Relaxed structures: P21/m HfSe3(001) on R-3m Bi2Te2Se(0001)

4 cells of HfSe3(001) on 5 of Bi2Te2Se(0001), with [010] along [10-10]; the film is strained by +0.2% and +0.1% in the plane and +0.6% along its normal. The learned potential PET-MAD placed the film on the substrate, for up to three pairs of terminations. DFT then relaxed up to 6 Å on each side of the interface, with the rest of the substrate held and the rest of the film rigid, and the same atoms of each slab alone.

The interface (30 Bi, 24 Hf, 87 Se and 30 Te atoms), relaxed in r2SCAN+rVV10:
171
Lattice="0 7.4588 0 -10.7658 -3.7294 0 0 0 71.68" pbc="T T F"
Te -10.757 -3.725 7.744
Te -8.604 0.005 7.744
Te -4.298 0.005 7.744
Te -6.451 3.734 7.744
Te -2.145 3.734 7.744
Bi -8.606 -2.481 9.499
Bi -10.759 1.248 9.499
Bi -6.453 1.248 9.499
Bi -2.147 1.248 9.499
Bi -4.3 4.977 9.499
Se -10.761 -1.24 11.35
Se -6.455 -1.24 11.35
Se -8.608 2.49 11.35
Se -4.302 2.49 11.35
Se -2.148 6.219 11.35
Bi -8.613 0 13.186
Bi -4.306 0 13.186
Bi 0 0 13.186
Bi -6.46 3.729 13.186
Bi -2.153 3.729 13.186
Te -8.613 -2.486 14.945
Te -6.46 1.243 14.945
Te -2.153 1.243 14.945
Te -4.306 4.973 14.945
Te 0 4.973 14.945
Te -6.46 -1.243 18.049
Te -8.613 2.486 18.049
Te -4.306 2.486 18.049
Te 0 2.486 18.049
Te -2.153 6.216 18.049
Bi -8.613 0 19.808
Bi -4.306 0 19.808
Bi 0 0 19.808
Bi -6.46 3.729 19.808
Bi -2.153 3.729 19.808
Se -8.613 -2.486 21.654
Se -6.46 1.243 21.654
Se -2.153 1.243 21.654
Se -4.306 4.973 21.654
Se 0 4.973 21.654
Bi -6.46 -1.243 23.501
Bi -8.613 2.486 23.501
Bi -4.306 2.486 23.501
Bi 0 2.486 23.501
Bi -2.153 6.216 23.501
Te -8.613 0 25.26
Te -4.306 0 25.26
Te 0 0 25.26
Te -6.46 3.729 25.26
Te -2.153 3.729 25.26
Te -8.613 -2.486 28.364
Te -6.46 1.243 28.364
Te -2.153 1.243 28.364
Te -4.306 4.973 28.364
Te 0 4.972 28.364
Bi -6.46 -1.243 30.123
Bi -8.613 2.486 30.123
Bi -4.306 2.486 30.123
Bi 0 2.486 30.123
Bi -2.153 6.216 30.123
Se -8.606 -0.005 31.965
Se -4.313 -0.006 31.967
Se -6.46 3.721 31.968
Se -2.154 3.725 31.959
Se -0.002 7.455 31.958
Bi -8.619 -2.504 33.802
Bi -6.464 1.233 33.822
Bi -2.16 1.231 33.801
Bi -4.309 4.954 33.805
Bi -0.003 4.958 33.798
Te -6.464 -1.267 35.543
Te -0.003 2.474 35.542
Te -2.153 6.204 35.541
Te -8.63 2.474 35.562
Te -4.297 2.472 35.565
Se -10.741 -3.148 38.846
Se -7.713 0.604 38.846
Se -5.358 0.591 38.847
Se -2.331 0.626 38.849
Se -5.358 4.331 38.848
Se -2.329 4.327 38.846
Se -7.713 4.35 38.849
Se -10.739 0.612 38.853
Hf -6.535 -1.259 40.468
Hf -6.536 2.469 40.458
Hf -1.145 2.47 40.463
Hf -1.16 6.199 40.464
Se -9.226 -1.26 41.436
Se -3.845 -1.26 41.436
Se -9.228 2.469 41.436
Se -3.844 2.47 41.436
Se -6.535 0.608 42.431
Se -1.152 0.605 42.431
Se -6.535 4.331 42.43
Se -1.152 4.334 42.431
Hf -9.226 -3.126 43.4
Hf -9.226 0.604 43.4
Hf -3.843 0.603 43.4
Hf -3.843 4.333 43.4
Se -10.4 -1.335 45.032
Se -5.017 -1.335 45.032
Se -8.053 -1.179 45.026
Se -10.4 2.395 45.032
Se -5.017 2.395 45.032
Se -8.053 2.55 45.026
Se -2.67 2.55 45.026
Se -2.67 6.28 45.026
Se -8.95 0.515 48.312
Se -3.567 0.515 48.312
Se -6.607 0.7 48.292
Se -1.224 0.7 48.292
Se -8.95 4.244 48.312
Se -3.567 4.245 48.312
Se -6.607 4.429 48.292
Se -1.224 4.429 48.292
Hf -7.773 -1.257 49.935
Hf -7.773 2.472 49.935
Hf -2.39 2.472 49.935
Hf -2.39 6.202 49.935
Se -10.462 -1.258 50.904
Se -5.079 -1.258 50.904
Se -10.462 2.471 50.904
Se -5.079 2.471 50.904
Se -7.768 0.606 51.897
Se -2.385 0.606 51.897
Se -7.768 4.335 51.897
Se -2.385 4.335 51.897
Hf -10.459 -3.126 52.868
Hf -10.459 0.603 52.868
Hf -5.076 0.603 52.868
Hf -5.076 4.333 52.868
Se -6.25 -1.335 54.499
Se -9.286 -1.179 54.494
Se -3.903 -1.179 54.494
Se -6.25 2.395 54.499
Se -0.867 2.395 54.499
Se -9.286 2.55 54.494
Se -3.903 2.55 54.494
Se -0.867 6.124 54.499
Se -10.182 -3.214 57.779
Se -10.182 0.515 57.779
Se -4.799 0.515 57.779
Se -7.839 0.7 57.76
Se -2.456 0.7 57.76
Se -4.799 4.245 57.779
Se -7.839 4.429 57.76
Se -2.456 4.429 57.76
Hf -9.005 -1.257 59.403
Hf -9.005 2.472 59.403
Hf -3.622 2.472 59.403
Hf -3.622 6.202 59.403
Se -6.314 -1.255 60.375
Se -6.314 2.474 60.375
Se -0.931 2.474 60.375
Se -0.931 6.203 60.375
Se -9.002 0.607 61.362
Se -3.619 0.607 61.362
Se -9.002 4.336 61.362
Se -3.619 4.336 61.362
Hf -6.315 0.609 62.345
Hf -0.932 0.609 62.345
Hf -6.315 4.339 62.345
Hf -0.932 4.339 62.345
Se -10.519 -1.267 63.955
Se -5.136 -1.267 63.955
Se -7.494 -1.243 63.957
Se -10.519 2.462 63.955
Se -7.494 2.487 63.957
Se -5.136 2.462 63.955
Se -2.111 2.487 63.957
Se -2.111 6.216 63.957

The strained slab of P21/m HfSe3(001) alone (24 Hf and 72 Se atoms), relaxed in r2SCAN+rVV10:
96
Lattice="0 7.4588 0 -10.7658 -3.7294 0 0 0 38.4" pbc="T T F"
Se -10.742 -3.133 6.642
Se -10.742 0.596 6.642
Se -7.714 0.616 6.64
Se -5.359 0.596 6.642
Se -2.331 0.616 6.64
Se -7.714 4.345 6.64
Se -5.359 4.325 6.642
Se -2.331 4.345 6.64
Hf -6.537 -1.259 8.26
Hf -6.537 2.47 8.26
Hf -1.155 2.47 8.26
Hf -1.155 6.2 8.26
Se -9.229 -1.259 9.235
Se -3.846 -1.259 9.235
Se -9.229 2.47 9.235
Se -3.846 2.47 9.235
Se -6.537 0.606 10.226
Se -1.154 0.606 10.226
Se -6.537 4.335 10.226
Se -1.154 4.335 10.226
Hf -9.229 -3.125 11.2
Hf -9.229 0.604 11.2
Hf -3.846 0.604 11.2
Hf -3.846 4.333 11.2
Se -10.402 -1.334 12.832
Se -5.019 -1.334 12.832
Se -8.056 -1.178 12.826
Se -10.402 2.395 12.832
Se -5.019 2.395 12.832
Se -8.056 2.551 12.826
Se -2.673 2.551 12.826
Se -2.673 6.28 12.826
Se -8.952 0.516 16.112
Se -3.569 0.516 16.112
Se -6.609 0.7 16.092
Se -1.226 0.7 16.092
Se -8.952 4.245 16.112
Se -3.569 4.245 16.112
Se -6.609 4.43 16.092
Se -1.226 4.43 16.092
Hf -7.775 -1.257 17.736
Hf -7.775 2.473 17.736
Hf -2.392 2.473 17.736
Hf -2.392 6.202 17.736
Se -10.465 -1.257 18.704
Se -5.082 -1.257 18.704
Se -10.465 2.472 18.704
Se -5.082 2.472 18.704
Se -7.771 0.607 19.697
Se -2.388 0.607 19.697
Se -7.771 4.336 19.697
Se -2.388 4.336 19.697
Hf -10.461 -3.125 20.668
Hf -10.461 0.604 20.668
Hf -5.078 0.604 20.668
Hf -5.078 4.333 20.668
Se -6.252 -1.334 22.299
Se -9.288 -1.178 22.294
Se -3.905 -1.178 22.294
Se -6.252 2.395 22.299
Se -0.869 2.395 22.299
Se -9.288 2.551 22.294
Se -3.905 2.551 22.294
Se -0.869 6.125 22.299
Se -10.185 -3.214 25.579
Se -10.185 0.516 25.579
Se -4.802 0.516 25.579
Se -7.841 0.7 25.56
Se -2.459 0.7 25.56
Se -4.802 4.245 25.579
Se -7.841 4.43 25.56
Se -2.459 4.43 25.56
Hf -9.008 -1.257 27.203
Hf -9.008 2.473 27.203
Hf -3.625 2.473 27.203
Hf -3.625 6.202 27.203
Se -6.317 -1.255 28.175
Se -6.317 2.475 28.175
Se -0.934 2.475 28.175
Se -0.934 6.204 28.175
Se -9.005 0.607 29.163
Se -3.622 0.607 29.163
Se -9.005 4.337 29.163
Se -3.622 4.337 29.163
Hf -6.318 0.61 30.145
Hf -0.935 0.61 30.145
Hf -6.318 4.339 30.145
Hf -0.935 4.339 30.145
Se -10.522 -1.266 31.755
Se -5.139 -1.266 31.755
Se -7.497 -1.242 31.757
Se -10.522 2.463 31.755
Se -7.497 2.487 31.757
Se -5.139 2.463 31.755
Se -2.114 2.487 31.757
Se -2.114 6.217 31.757
